Relaxed structures: P4/nmm BiOCl(001) on Cmcm DyCl3(001)

3 cells of BiOCl(001) on 2 of DyCl3(001), with [100] along [100]; the film is strained by +1.0% and −3.0% in the plane and +1.7% along its normal. The learned potential PET-MAD placed the film on the substrate, for up to three pairs of terminations. DFT then relaxed up to 6 Å on each side of the interface, with the rest of the substrate held and the rest of the film rigid, and the same atoms of each slab alone.

The interface (18 Bi, 48 Cl, 10 Dy and 18 O atoms), relaxed in r2SCAN+rVV10:
94
Lattice="3.7769 0 0 0 11.7985 0 0 0 57.6" pbc="T T F"
Cl 1.886 3.868 7.183
Cl 3.775 9.767 7.183
Cl 1.887 1.003 8.722
Cl 3.775 6.902 8.722
Dy 3.773 2.907 8.857
Dy 1.885 8.806 8.857
Cl 1.886 4.179 10.399
Cl 3.775 10.078 10.399
Cl 0.001 1.736 11.515
Cl 1.89 7.636 11.515
Dy 1.888 3.03 13.082
Cl 0 4.886 13.082
Dy 0 8.929 13.082
Cl 1.888 10.785 13.082
Cl 0 1.742 14.635
Cl 1.888 7.641 14.635
Cl 1.888 4.157 15.762
Cl 0 10.056 15.762
Cl 1.888 1.013 17.314
Dy 0 2.869 17.314
Cl 0 6.913 17.314
Dy 1.888 8.768 17.314
Cl 1.888 4.157 18.866
Cl 0 10.056 18.866
Cl 0 1.742 19.993
Cl 1.888 7.641 19.993
Dy 1.888 3.03 21.546
Cl 0 4.886 21.546
Dy 0 8.929 21.546
Cl 1.888 10.785 21.546
Cl 0 1.753 23.136
Cl 1.89 7.633 23.104
Cl 1.888 4.216 24.148
Cl 0.001 10.068 24.222
Dy 3.776 3.03 25.739
Dy 1.89 8.753 25.734
Cl 0.001 6.847 25.853
Cl 1.888 1.13 25.998
Cl 1.887 4.114 27.324
Cl 0.003 9.684 27.409
Cl 1.9 2.37 30.215
Cl 1.9 6.418 30.153
Cl 1.899 10.338 30.242
Bi 0.01 0.469 31.586
Bi 0.01 4.408 31.56
Bi 0.011 8.345 31.563
O 0.011 2.458 32.817
O 1.899 4.413 32.832
O 0.01 6.368 32.8
O 0.01 10.298 32.833
O 1.899 0.477 32.885
O 1.9 8.334 32.855
Bi 1.899 2.443 34.103
Bi 1.899 6.377 34.09
Bi 1.899 10.304 34.112
Cl 0.011 0.475 35.455
Cl 0.011 4.408 35.455
Cl 0.011 8.341 35.455
Cl 1.9 2.443 37.678
Cl 1.9 6.376 37.678
Cl 1.9 10.309 37.678
Bi 0.012 0.478 39.03
Bi 0.012 4.41 39.03
Bi 0.012 8.343 39.03
O 1.9 0.475 40.323
O 0.011 2.444 40.285
O 1.9 4.408 40.323
O 0.011 6.377 40.285
O 1.9 8.341 40.323
O 0.011 10.31 40.285
Bi 1.899 2.442 41.577
Bi 1.899 6.375 41.577
Bi 1.899 10.308 41.577
Cl 0.011 0.475 42.928
Cl 0.011 4.408 42.928
Cl 0.011 8.341 42.928
Cl 1.9 2.443 45.151
Cl 1.9 6.376 45.151
Cl 1.9 10.309 45.151
Bi 0.01 0.483 46.506
Bi 0.01 4.416 46.506
Bi 0.01 8.349 46.506
O 0.01 2.446 47.75
O 0.01 6.379 47.75
O 0.01 10.312 47.75
O 1.899 0.481 47.793
O 1.899 4.414 47.793
O 1.899 8.347 47.793
Bi 1.896 2.444 49.04
Bi 1.896 6.377 49.04
Bi 1.896 10.31 49.04
Cl 0.009 0.482 50.436
Cl 0.009 4.415 50.436
Cl 0.009 8.348 50.436

The strained slab of P4/nmm BiOCl(001) alone (18 Bi, 18 Cl and 18 O atoms), relaxed in r2SCAN+rVV10:
54
Lattice="3.7769 0 0 0 11.7985 0 0 0 33.6" pbc="T T F"
Cl 1.899 2.443 6.669
Cl 1.899 6.377 6.669
Cl 1.899 10.31 6.668
Bi 0.009 0.476 8.065
Bi 0.008 4.408 8.063
Bi 0.008 8.341 8.064
O 0.011 2.445 9.311
O 0.011 6.376 9.311
O 0.011 10.311 9.311
O 1.9 0.477 9.355
O 1.898 4.41 9.354
O 1.899 8.342 9.354
Bi 1.9 2.446 10.597
Bi 1.899 6.379 10.597
Bi 1.899 10.312 10.597
Cl 0.012 0.473 11.952
Cl 0.012 4.406 11.952
Cl 0.012 8.339 11.952
Cl 1.901 2.442 14.175
Cl 1.901 6.374 14.175
Cl 1.901 10.307 14.175
Bi 0.013 0.476 15.526
Bi 0.013 4.408 15.526
Bi 0.013 8.341 15.526
O 1.902 0.473 16.82
O 0.012 2.442 16.781
O 1.902 4.406 16.82
O 0.012 6.375 16.781
O 1.902 8.339 16.82
O 0.012 10.308 16.781
Bi 1.901 2.44 18.074
Bi 1.901 6.373 18.074
Bi 1.901 10.306 18.074
Cl 0.012 0.473 19.425
Cl 0.012 4.406 19.425
Cl 0.012 8.339 19.425
Cl 1.901 2.442 21.648
Cl 1.901 6.374 21.648
Cl 1.901 10.307 21.648
Bi 0.011 0.481 23.003
Bi 0.011 4.414 23.003
Bi 0.011 8.347 23.003
O 0.011 2.445 24.246
O 0.011 6.377 24.246
O 0.011 10.31 24.246
O 1.9 0.479 24.29
O 1.9 4.412 24.29
O 1.9 8.345 24.29
Bi 1.897 2.442 25.537
Bi 1.897 6.375 25.537
Bi 1.897 10.308 25.537
Cl 0.011 0.48 26.932
Cl 0.011 4.413 26.932
Cl 0.011 8.346 26.932
